Relaxed structures: amorphous SiO2/HfO2 with an oxide layer of 50% Be and 50% W

Each slab has the added oxide between SiO2 below and HfO2 above. Learned potentials melted, quenched and relaxed it. DFT then relaxed only its middle, for up to 12 steps.

A slab (Be4Hf24O112Si24W4), relaxed in r2SCAN:
168
Lattice="10.5 0 0 0 10.5 0 0 0 29" pbc="T T F"
O 4.412 6.795 5.173
O 7.144 5.593 5.274
O 6.762 8.245 5.312
O 9.366 8.758 5.321
O 7.743 0.365 5.507
O 1.712 7.989 5.503
O 1.966 5.513 5.709
Si 6.051 6.814 5.688
O 9.973 4.476 5.755
Si 2.872 6.86 5.894
Si 7.913 9.271 5.902
O 7.751 3.126 6.052
Si 8.308 4.665 6.078
Si 0.274 8.526 6.141
O 5.55 1.588 6.183
Si 7.18 1.645 6.382
Si 0.908 4.649 6.615
O 0.64 10.018 6.632
O 3.124 0.401 6.733
O 1.903 3.441 7.138
Si 4.538 0.977 7.301
O 5.881 6.712 7.3
O 10.245 7.582 7.341
O 8.402 5.485 7.475
O 3.268 7.054 7.471
Si 1.796 0.036 7.603
O 7.734 9.245 7.55
O 4.245 4.676 7.676
O 7.498 1.3 7.96
O 0.429 5.288 8.047
Si 3.195 3.532 8.15
Si 4.544 6.226 8.058
Si 9.655 6.299 8.126
O 5.365 10.351 8.151
O 4.045 2.17 8.258
O 1.057 1.199 8.498
Si 6.973 10.341 8.509
O 2.264 9.379 8.649
O 2.829 4.046 9.632
O 4.851 6.639 9.557
O 9.414 6.65 9.65
O 7.166 9.943 10.038
Si 0.717 1.312 10.122
Si 1.978 9.167 10.254
O 9.663 1.075 10.579
O 0.822 8.089 10.604
O 1.559 0.127 10.827
O 0.994 2.763 10.766
O 5.283 4.467 10.757
Si 5.604 6.077 10.845
Si 1.867 4.114 10.913
O 0.998 5.457 10.854
Si 0.004 6.716 10.855
O 7.191 6.174 11.047
O 3.287 8.692 11.031
O 7.803 2.794 11.186
Si 7.031 9.69 11.646
Si 8.764 1.604 11.819
O 5.055 1.83 11.77
W 6.089 3.179 11.778
O 4.901 6.869 12.033
O 5.503 9.454 12.075
O 9.609 6.607 12.189
Si 4.318 8.371 12.204
O 7.876 8.437 12.162
O 7.699 0.496 12.321
O 2.678 4.186 12.328
Si 8 6.826 12.352
O 9.5 2.182 13.133
O 6.201 3.837 13.379
O 2.004 2.066 13.621
O 7.419 6.222 13.68
O 3.646 8.236 13.675
Si 2.467 3.634 13.844
O 4.306 0.322 14.315
Be 6.413 5.259 14.322
O 4.767 5.754 14.49
O 9.358 0.196 14.758
Si 9.465 1.872 14.753
O 3.787 3.184 14.766
O 1.656 4.598 14.849
W 2.946 1.103 14.963
W 4.317 7.383 15.228
O 1.733 10.339 15.313
O 8.122 2.381 15.483
O 0.223 2.437 15.561
O 5.75 8.204 15.588
O 0.462 8.262 15.71
O 6.507 4.67 15.779
W 9.575 9.301 15.936
O 8.247 8.164 16.229
Hf 4.537 4.317 16.314
O 3 8.215 16.28
Be 1.771 9.145 16.341
O 3.326 1.393 16.727
Hf 0.819 4.086 16.666
O 4.042 6.205 16.807
O 9.437 4.61 16.95
Hf 7.745 3.626 16.951
O 2.784 3.845 17.531
O 9.803 9.978 17.527
O 5.67 3.28 17.66
O 1.187 5.994 17.892
O 1.69 9.255 17.965
O 6.863 6.259 18.123
O 0.697 2.56 18.206
Hf 2.751 7.364 18.227
Hf 7.851 7.93 18.283
O 7.136 9.832 18.394
Hf 2.7 1.827 18.588
O 8.061 2.282 18.58
O 4.484 8.152 19.003
Be 7.952 0.69 19.101
O 4.41 0.759 19.146
Be 2.917 4.431 19.204
O 9.575 7.76 19.222
O 3.705 5.764 19.271
Hf 0.399 9.567 19.503
Hf 5.702 2.595 19.581
O 3.771 3.137 19.643
Hf 9.943 2.527 19.724
Hf 0.161 5.92 19.656
Hf 5.591 6.193 19.656
Hf 5.525 9.713 19.654
O 9.382 0.512 19.787
O 9.393 4.436 19.805
O 1.56 0.77 20.012
O 6.44 4.385 20.148
O 1.586 4.466 20.118
O 1.552 7.771 20.062
O 6.777 7.888 20.145
O 6.763 0.902 20.213
O 0.304 2.598 21.756
O 5.551 2.6 21.78
O 0.303 6.097 21.756
O 5.55 6.099 21.778
O 0.303 9.598 21.756
O 5.549 9.598 21.779
O 2.832 2.591 21.965
O 8.077 2.601 21.963
O 2.831 6.093 21.962
O 8.077 6.098 21.964
O 2.832 9.594 21.965
O 8.075 9.599 21.966
Hf 1.718 0.843 22.244
Hf 1.718 4.343 22.241
Hf 1.717 7.844 22.241
Hf 6.962 0.85 22.261
Hf 6.962 4.348 22.262
Hf 6.962 7.848 22.261
Hf 9.555 2.598 23.343
Hf 9.555 6.097 23.343
Hf 9.553 9.597 23.343
Hf 4.298 2.592 23.363
Hf 4.297 6.093 23.36
Hf 4.298 9.592 23.363
O 0.345 0.847 23.711
O 5.593 0.847 23.735
O 0.348 4.344 23.711
O 5.593 4.346 23.737
O 0.347 7.848 23.71
O 5.593 7.844 23.736
O 3.149 0.842 23.784
O 8.406 0.851 23.778
O 3.15 4.343 23.778
O 8.408 4.35 23.779
O 3.15 7.842 23.779
O 8.408 7.847 23.777

A slab (Be4Hf24O112Si24W4), relaxed in r2SCAN:
168
Lattice="10.5 0 0 0 10.5 0 0 0 29" pbc="T T F"
O 4.008 6.889 5.148
O 0.987 2.714 5.286
O 1.86 5.415 5.274
O 1.375 8.033 5.332
O 0.278 0.039 5.478
O 5.607 4.732 5.518
O 6.736 7.254 5.533
Si 2.464 6.873 5.745
O 9.162 8.438 5.686
Si 5.41 6.345 5.842
O 5.872 1.86 5.869
Si 0.933 4.253 5.907
O 9.908 4.815 6.013
Si 0.179 8.973 5.985
Si 1.073 1.298 6.138
O 6.916 9.828 6.131
Si 6.163 3.413 6.335
Si 7.649 8.38 6.324
O 2.594 0.757 6.359
O 7.766 3.491 6.354
Si 6.219 0.589 6.866
Si 8.824 4.387 7.154
O 1.383 4.031 7.437
O 5.21 6.527 7.441
O 2.664 7.051 7.365
O 4.829 0.07 7.562
O 0.377 8.959 7.583
O 0.527 1.597 7.667
Si 3.307 0.58 7.814
O 5.564 3.476 7.836
O 8.032 5.595 7.833
O 7.77 8.082 7.934
O 7.292 1.156 7.978
Si 3.836 6.4 8.292
O 3.392 2.081 8.436
Si 0.557 3.048 8.416
O 9.531 3.603 8.394
O 3.46 4.846 8.414
Si 4.21 3.451 8.7
O 2.446 10.055 8.776
Si 8.015 6.803 8.886
Si 1.114 9.154 9.024
Si 7.3 1.006 9.578
O 9.426 6.891 9.626
O 4.199 7.015 9.746
O 1.412 7.694 9.662
O 1.211 2.975 9.898
O 6.369 10.193 9.89
O 8.841 0.823 10.001
O 6.832 6.585 9.959
O 4.731 3.453 10.193
O 0.209 9.767 10.248
Si 0.279 6.886 10.518
O 0.84 5.382 10.621
O 6.838 2.125 10.672
Si 5.46 6.834 10.767
Si 9.399 10.238 11.049
Si 1.426 4.007 11.139
O 8.152 9.216 11.418
Si 6.541 9.552 11.372
Si 4.539 4.065 11.646
O 5.662 8.218 11.618
O 2.921 4.169 11.763
O 5.161 5.57 11.754
O 10.475 7.443 11.957
Si 6.469 1.876 12.242
O 6.099 0.266 12.396
O 0.6 3.421 12.43
O 9.719 0.353 12.533
O 5.321 2.987 12.617
O 2.356 1.402 12.699
O 7.758 2.034 13.244
Be 0.002 8.188 13.208
O 1.346 9.018 13.561
W 1.426 2.373 13.741
Si 8.972 1.101 13.803
O 7.734 5.76 14.221
O 9.365 8.235 14.236
O 10.21 1.991 14.41
O 2.425 3.657 14.492
Be 8.673 6.936 14.549
O 0.652 5.924 14.684
O 8.522 0.158 15.042
O 3.533 6.071 15.039
W 1.952 9.499 15.129
O 2 0.775 15.19
O 3.528 8.692 15.433
Be 4.364 7.3 15.492
W 1.976 5.363 15.64
W 7.504 5.244 15.96
Hf 8.896 9.028 16.127
O 6.103 4.105 16.242
O 8.852 4.233 16.21
O 8.432 7.066 16.153
O 5.698 7.176 16.207
O 0.623 8.932 16.207
O 1.485 3.955 16.769
O 1.873 6.549 17.085
O 7.15 9.348 17.742
O 7.248 5.626 17.939
O 9.612 8.872 18.047
O 6.966 1.994 18.122
O 9.614 2.169 18.114
Hf 5.871 7.377 18.149
O 4.503 2.109 18.156
O 4.671 5.598 18.219
O 4.601 9.087 18.207
Hf 5.889 3.785 18.28
Hf 0.461 3.55 18.412
O 10.162 5.61 18.387
Hf 0.619 7.504 18.407
Hf 5.84 0.356 18.488
O 1.544 9.508 18.96
O 1.504 1.647 19.053
Be 0.71 0.322 19.223
O 2.165 4.046 19.507
Hf 8.413 2.093 19.627
Hf 8.571 5.627 19.631
Hf 3.27 2.253 19.698
O 7.342 3.907 19.737
Hf 3.404 5.603 19.73
O 2.14 7.181 19.699
O 7.351 7.4 19.663
Hf 3.306 8.963 19.73
Hf 8.436 9.114 19.655
O 7.189 0.272 19.969
O 9.88 0.294 20.102
O 4.334 0.353 20.101
O 4.64 3.842 20.157
O 9.817 3.798 20.185
O 4.638 7.358 20.153
O 9.865 7.436 20.16
O 3.421 2.095 21.817
O 8.672 2.098 21.805
O 3.421 5.594 21.817
O 8.675 5.6 21.802
O 3.417 9.102 21.817
O 8.671 9.109 21.803
O 0.703 2.099 22.008
O 5.949 2.096 22.011
O 0.704 5.596 22.005
O 5.949 5.599 22.003
O 0.701 9.101 22.01
O 5.947 9.099 22.004
Hf 4.833 0.348 22.3
Hf 10.087 0.351 22.29
Hf 4.836 3.847 22.297
Hf 10.089 3.847 22.288
Hf 4.835 7.348 22.298
Hf 10.09 7.348 22.286
Hf 2.173 2.096 23.403
Hf 7.427 2.097 23.393
Hf 2.172 5.594 23.401
Hf 7.425 5.599 23.387
Hf 2.171 9.098 23.404
Hf 7.424 9.099 23.389
O 1.025 0.349 23.824
O 3.469 0.347 23.778
O 6.279 0.346 23.822
O 8.72 0.351 23.766
O 1.025 3.848 23.824
O 3.469 3.844 23.773
O 8.72 3.85 23.759
O 6.28 3.852 23.819
O 1.028 7.345 23.819
O 3.47 7.346 23.773
O 6.281 7.35 23.817
O 8.722 7.351 23.756

A slab (Be4Hf24O112Si24W4), relaxed in r2SCAN:
168
Lattice="10.5 0 0 0 10.5 0 0 0 29" pbc="T T F"
O 7.545 0.778 5.126
O 10.329 0.141 5.242
O 1.851 8.677 5.354
O 4.796 1.503 5.47
O 2.276 0.732 5.62
O 6.737 3.185 5.638
O 2.401 5.958 5.572
O 8.548 8.969 5.849
Si 8.825 0.057 5.855
Si 6.364 1.635 5.883
O 4.416 7.71 5.855
Si 1.202 10.078 5.947
O 6.147 5.694 6.05
Si 2.773 7.508 6.007
O 2.776 3.269 6.13
Si 3.366 1.736 6.237
Si 2.027 4.667 6.54
O 0.393 4.509 6.586
Si 6.69 4.343 6.75
O 9.346 6.672 6.791
Si 5.548 6.995 6.811
Si 8.456 7.984 7.115
O 8.212 4.478 7.293
O 6.854 7.806 7.323
O 8.913 0.657 7.387
Si 9.656 5.201 7.402
O 6.475 1.238 7.465
O 0.888 9.844 7.538
O 2.497 7.604 7.607
O 3.584 1.217 7.752
O 5.593 3.934 7.893
O 2.55 5.073 8.028
O 4.798 6.534 8.172
Si 7.773 1.135 8.449
O 9.142 8.653 8.42
Si 3.217 6.475 8.518
Si 0.05 9.358 8.84
O 10.115 5.268 8.949
O 8.152 2.542 9.111
Si 4.098 0.972 9.246
Si 5.259 3.613 9.436
O 4.623 9.944 9.477
O 5.313 1.993 9.617
O 7.354 0.166 9.683
O 1.16 8.572 9.74
O 10.085 0.038 9.893
O 1.129 3.392 10.045
O 3.792 3.975 9.995
O 2.922 6.772 10.08
O 2.91 1.464 10.249
O 6.48 4.285 10.27
Si 10.47 4.49 10.339
Si 7.726 3.275 10.503
Si 2.606 3.024 10.636
Si 2.142 7.98 10.903
Si 4.869 9.22 10.927
O 9.079 3.94 10.979
Si 7.162 0.61 11.231
O 5.815 7.937 11.243
O 9.468 8.415 11.323
O 3.369 8.955 11.437
Si 9.781 9.981 11.407
O 7.163 2.184 11.547
O 0.436 5.318 11.648
O 5.735 10.429 11.755
O 8.423 0.092 12.071
O 2.617 3.261 12.225
O 1.318 7.626 12.214
O 0.52 10.396 12.355
O 7.863 6.723 12.629
Hf 9.927 6.983 12.567
Si 6.49 7.53 12.729
O 0.228 2.288 13.42
Hf 1.22 3.994 13.444
Be 5.871 10.17 13.447
O 5.338 6.529 13.485
Si 0.929 0.844 13.592
O 2.641 5.669 13.594
O 6.436 8.816 13.674
O 2.503 0.932 13.85
O 5.343 0.868 14.115
O 10.115 5.278 14.084
O 9.806 8.084 14.327
O 4.702 3.917 14.436
W 4.146 5.597 14.472
Hf 3.937 1.983 14.677
O 0.395 0.07 14.966
O 2.056 3.507 15.187
O 7.534 4.849 15.334
W 9.201 5.006 15.656
W 0.129 8.918 15.686
O 1.588 8.057 15.961
O 3.769 6.159 16.131
O 6.692 2.216 16.158
O 9.988 3.57 16.346
O 4.211 1.51 16.579
Be 1.301 3.431 16.603
O 9.626 6.53 16.59
O 7.258 10.194 17.147
O 9.72 9.296 17.201
W 6.178 1.145 17.375
O 1.668 2.281 17.622
O 1.444 4.707 17.708
O 1.765 10.046 17.882
O 4.833 10.136 18.036
Hf 2.936 6.036 18.099
Hf 3.099 0.942 18.248
O 8.021 5.074 18.289
O 4.868 5.238 18.351
Hf 9.611 6.406 18.607
O 7.732 1.606 18.669
Hf 8.601 10.146 18.73
O 5.313 2.103 18.78
O 0.98 7.126 18.775
Be 6.358 5.712 18.984
O 3.367 7.735 19
O 8.666 8.004 19.175
Hf 1.263 3.395 19.369
Hf 1.455 8.96 19.446
O 10.06 2.416 19.504
Hf 8.396 3.444 19.514
Hf 4.917 8.834 19.527
Hf 4.603 3.692 19.64
O 6.281 7.219 19.616
O 2.97 2.339 19.773
O 2.877 4.904 19.941
O 10.021 4.907 19.984
O 6.85 9.71 19.971
O 10.219 10.026 19.967
O 6.506 4.486 20.099
O 3.152 10.064 20.066
Be 7.483 8.159 20.153
O 1.298 3.53 21.679
O 4.799 3.53 21.677
O 8.301 3.532 21.675
O 1.291 8.781 21.672
O 4.8 8.78 21.672
O 8.31 8.782 21.672
O 1.298 0.809 21.866
O 4.799 0.805 21.868
O 8.301 0.808 21.863
O 1.296 6.056 21.868
O 4.798 6.055 21.869
O 8.299 6.058 21.864
Hf 3.046 4.941 22.162
Hf 6.549 4.942 22.159
Hf 10.047 4.939 22.16
Hf 3.046 10.194 22.155
Hf 6.552 10.193 22.154
Hf 10.049 10.19 22.157
Hf 1.298 2.275 23.261
Hf 4.799 2.277 23.259
Hf 8.301 2.275 23.257
Hf 1.296 7.528 23.256
Hf 4.799 7.527 23.255
Hf 8.3 7.527 23.255
O 3.049 3.57 23.634
O 6.551 3.57 23.63
O 10.045 3.567 23.633
O 3.045 8.821 23.623
O 6.551 8.82 23.623
O 10.049 8.819 23.635
O 3.048 1.129 23.683
O 6.55 1.128 23.682
O 10.049 1.124 23.684
O 3.047 6.381 23.684
O 6.549 6.38 23.682
O 10.046 6.376 23.684

A slab (Be4Hf24O112Si24W4), relaxed in r2SCAN:
168
Lattice="10.5 0 0 0 10.5 0 0 0 29" pbc="T T F"
O 3.939 5.173 5.192
O 6.318 6.711 5.169
O 8.316 8.392 5.347
O 1.421 1.264 5.423
O 9.181 1.003 5.489
O 1.202 4.577 5.487
O 3.978 0.631 5.623
O 0.269 9.429 5.623
O 8.992 4.563 5.685
O 10.44 6.802 5.695
O 5.67 9.144 5.655
O 6.534 1.057 5.848
Si 5.37 5.598 5.86
Si 6.825 8.054 5.93
Si 0.126 0.5 6.006
O 6.305 4.277 6.017
Si 2.709 4.539 6.079
Si 9.786 8.22 6.054
Si 10.389 5.257 6.168
Si 5.329 0.082 6.298
Si 2.78 1.459 6.292
O 3.137 3.019 6.377
Si 7.97 1.132 6.57
Si 7.769 4.099 6.675
O 8.038 2.604 7.205
O 4.993 6.322 7.261
O 2.613 5.385 7.464
O 0.086 0.824 7.619
O 7.034 8.044 7.559
O 9.595 8.329 7.669
O 8.042 10.459 7.682
O 2.591 0.856 7.793
O 10.423 5.112 7.802
O 5.168 0.045 7.921
O 7.86 4.992 8.025
Si 8.206 8.943 8.248
Si 3.793 6.082 8.304
Si 1.27 0.757 8.72
Si 9.235 4.966 8.894
O 3.309 7.503 8.943
O 1.18 9.82 9.446
Si 4.982 0.455 9.457
O 4.396 5.221 9.546
O 9.309 3.498 9.592
O 4.783 2.013 9.73
O 1.148 1.902 9.819
O 7.991 8.977 9.848
O 9.274 6.091 10.029
O 4.182 9.726 10.148
O 8.886 0.941 10.372
Si 3.613 8.217 10.376
O 6.37 0.473 10.47
Si 7.817 10.313 10.732
Si 8.924 2.533 10.798
Be 5.87 2.171 10.884
Be 9.393 7.183 11.033
Si 1.002 9.313 10.989
Si 4.832 5.587 11.08
O 4.6 7.216 11.215
O 2.304 8.4 11.297
O 10.206 8.445 11.252
Si 1.014 1.76 11.436
O 7.435 2.9 11.386
O 6.29 5.219 11.577
O 0.994 0.198 11.876
O 10.151 2.542 11.871
O 2.305 2.503 11.973
O 3.805 4.686 12.006
O 5.007 2.248 12.244
Be 7.342 4.348 12.19
O 7.777 9.936 12.344
O 8.397 7.178 12.436
Si 3.642 3.166 12.493
Be 5.421 1.301 13.422
O 8.297 4.641 13.401
W 7.94 8.497 13.484
O 4.905 10.327 13.564
O 3.457 3.058 14.1
O 3.294 8.238 14.171
O 6.338 8.237 14.42
O 9.176 8.867 14.6
O 10.252 1.791 14.665
O 5.996 1.936 14.661
Si 8.83 4.935 14.847
W 4.618 9.069 14.802
O 0.056 4.976 15.146
O 5.384 4.926 15.421
Hf 4.748 3.054 15.492
O 8.422 6.349 15.57
O 8.457 3.638 15.822
W 9.433 2.056 16.112
O 4.034 10.165 16.165
O 8.122 0.777 16.267
O 2.595 3.897 16.415
O 4.631 7.415 16.416
Si 5.295 5.955 16.611
W 1.105 4.917 16.651
O 1.958 6.485 16.827
O 0.116 3.236 17.257
O 10.407 0.852 17.357
O 4.525 2.201 17.387
Hf 8.431 7.057 17.447
O 6.671 5.928 17.486
O 7.32 8.781 17.637
O 10.039 5.781 17.763
O 4.371 5.392 17.927
O 9.846 8.635 17.934
Hf 8.67 10.341 17.995
Hf 3.703 0.314 18.091
Hf 3.363 7.518 18.264
O 4.702 9.076 18.434
O 2.253 9.349 18.383
Hf 3.343 3.456 18.483
O 1.718 4.571 18.641
O 8.523 1.847 18.715
O 2.24 1.772 18.822
Hf 0.132 2.064 19.089
Hf 5.983 5.418 19.496
O 1.842 7.095 19.52
Hf 6.322 8.684 19.508
Hf 0.618 8.824 19.479
O 7.018 3.784 19.595
Hf 0.338 5.594 19.635
O 7.354 6.977 19.562
O 4.891 0.796 19.697
O 7.417 10.373 19.703
Hf 6.717 1.856 19.756
O 10.198 0.15 19.889
O 4.685 7.141 19.948
O 10.033 3.768 20.062
O 4.448 3.875 20.051
O 9.876 7.296 20.113
O 0.649 1.992 21.667
O 5.9 1.993 21.669
O 0.65 5.502 21.665
O 5.9 5.498 21.668
O 0.651 8.999 21.666
O 5.9 8.999 21.668
O 3.372 2.002 21.862
O 8.622 2.003 21.862
O 3.373 5.502 21.863
O 8.621 5.502 21.861
O 3.372 9.001 21.861
O 8.624 9.001 21.862
Hf 9.738 0.252 22.149
Hf 9.738 7.252 22.149
Hf 4.488 0.252 22.151
Hf 4.487 3.752 22.155
Hf 9.736 3.753 22.151
Hf 4.487 7.253 22.152
Hf 1.902 1.999 23.251
Hf 7.152 1.999 23.253
Hf 1.901 5.501 23.251
Hf 7.152 5.501 23.253
Hf 1.902 9 23.251
Hf 7.154 9 23.252
O 0.608 0.252 23.623
O 5.86 0.252 23.624
O 0.609 3.753 23.62
O 5.859 3.751 23.626
O 0.608 7.253 23.623
O 5.859 7.255 23.624
O 3.049 0.251 23.675
O 8.3 0.251 23.675
O 3.05 3.751 23.679
O 8.3 3.753 23.678
O 8.301 7.249 23.677
O 3.05 7.251 23.676

A slab (Be4Hf24O112Si24W4), relaxed in r2SCAN:
168
Lattice="10.5 0 0 0 10.5 0 0 0 29" pbc="T T F"
O 1.486 5.811 5.032
O 1.448 0.438 5.326
O 2.027 2.975 5.288
O 0.643 8.482 5.389
O 9.312 0.175 5.707
O 3.98 1.221 5.704
Si 1.259 4.335 5.746
O 10.128 4.132 5.785
O 6.756 0.891 5.869
Si 1.515 7.2 5.941
O 5.111 9.277 5.95
Si 0.287 9.986 5.948
Si 2.407 1.551 6.022
O 3.102 7.544 6.155
Si 5.26 0.381 6.274
Si 8.188 0.898 6.681
Si 4.492 8.036 6.833
O 8.543 2.497 7.008
Si 9.067 4.085 7.041
O 7.865 5.227 6.962
O 5.612 6.841 7.029
O 1.867 4.511 7.249
O 0.76 6.857 7.348
O 0.387 9.993 7.571
O 2.063 1.444 7.652
Si 6.961 6.324 7.827
O 5.217 0.581 7.875
O 8.077 10.421 8.026
Si 0.943 5.465 8.169
O 10.018 4.666 8.292
O 7.754 7.709 8.26
O 4.125 8.691 8.29
Si 0.948 0.635 8.573
Si 7.76 9.158 9.004
Si 4.861 9.972 8.983
O 6.333 5.554 9.094
O 0.146 1.823 9.335
O 1.643 5.857 9.533
O 6.284 9.45 9.597
O 1.488 10.227 9.783
O 8.873 9.041 10.173
O 3.983 10.368 10.287
O 4.301 4.43 10.489
Si 5.859 4.908 10.486
O 6.887 3.664 10.732
O 2.649 8.07 10.747
Si 0.386 2.518 10.805
Si 2.6 9.686 10.808
O 1.825 3.303 10.919
Si 1.695 6.771 10.867
O 9.594 3.472 11.028
O 0.178 7.251 11.158
Si 3.024 4.269 11.514
Si 9.47 8.29 11.48
Si 8.146 3.516 11.745
O 6.103 6.016 11.657
O 2.402 5.726 11.88
O 0.31 1.421 11.973
O 8.294 7.453 12.207
O 2.157 10.133 12.306
O 10.077 9.412 12.466
O 7.915 2.155 12.61
O 8.15 4.817 12.717
Si 7.35 6.234 12.683
Si 0.657 0.081 12.803
O 3.625 3.678 12.89
O 0.272 5.577 13.829
Si 7.159 1.965 14.025
O 5.934 3.03 14.008
O 6.758 6.543 14.153
O 1.877 7.716 14.196
Si 4.402 3.501 14.3
Be 0.351 4.264 14.284
Be 0.48 6.919 14.327
O 0.54 0.371 14.375
O 6.271 0.621 14.38
O 0.669 2.985 14.897
O 8.375 1.823 15.139
O 4.664 4.944 15.061
O 7.763 9.334 15.187
O 3.477 2.638 15.263
O 9.901 7.574 15.276
O 4.505 7.472 15.509
Be 2.03 2.584 15.591
W 2.803 7.833 15.711
O 7.243 4.487 15.835
W 6.158 5.801 15.793
Hf 10.207 1.356 15.873
W 6.515 0.128 16.183
W 8.906 8.556 16.354
O 2.417 9.467 16.401
O 7.33 7.185 16.635
O 10.082 9.893 16.647
O 1.962 6.569 16.66
O 5.053 9.913 16.675
O 1.435 1.982 16.931
O 6.44 1.777 16.962
O 7.685 9.904 17.51
O 5.702 5.623 17.678
O 9.271 1.737 17.979
O 9.139 7.695 18.133
O 0.798 4.591 18.303
O 3.645 7.94 18.315
O 3.576 1.219 18.386
Hf 7.531 2.703 18.43
O 3.264 4.536 18.422
Hf 2.611 9.845 18.381
O 8.295 4.616 18.476
Hf 7.355 6.523 18.628
Hf 2.065 2.84 18.657
Hf 2.052 6.285 18.701
O 1.256 8.335 18.953
Be 7.378 9.854 19.082
O 1.168 0.463 19.25
O 6.616 8.465 19.278
O 6.69 0.727 19.44
O 5.863 3.109 19.512
Hf 9.951 1.165 19.829
Hf 9.933 4.574 19.797
Hf 4.681 4.664 19.819
Hf 4.843 1.286 19.899
Hf 4.813 7.951 19.916
Hf 10.048 7.994 19.9
O 0.631 2.862 20.087
O 5.944 6.201 20.128
O 0.631 6.243 20.157
O 3.845 9.841 20.218
O 8.904 9.823 20.172
O 8.592 2.796 20.316
O 8.663 6.416 20.337
O 3.455 2.875 20.389
O 3.384 6.345 20.353
O 4.617 1.098 22.006
O 9.864 1.108 21.994
O 4.621 4.601 22.004
O 9.865 4.605 21.998
O 4.621 8.093 22.009
O 9.868 8.102 21.999
O 2.09 1.093 22.19
O 7.336 1.108 22.198
O 2.09 4.593 22.192
O 7.338 4.61 22.203
O 2.094 8.092 22.197
O 7.339 8.105 22.201
Hf 3.206 2.845 22.483
Hf 8.452 2.858 22.483
Hf 3.208 6.341 22.487
Hf 8.454 6.357 22.487
Hf 3.207 9.844 22.488
Hf 8.451 9.857 22.481
Hf 0.617 1.096 23.578
Hf 5.868 1.103 23.592
Hf 0.618 4.593 23.581
Hf 5.867 4.603 23.594
Hf 0.619 8.094 23.582
Hf 5.869 8.101 23.596
O 1.766 2.842 24.005
O 4.574 2.853 23.961
O 7.016 2.854 24.014
O 9.824 2.853 23.954
O 1.763 6.341 24.006
O 4.571 6.345 23.969
O 7.016 6.357 24.02
O 9.822 6.351 23.96
O 1.761 9.843 24.006
O 4.57 9.85 23.967
O 7.013 9.854 24.011
O 9.821 9.857 23.952
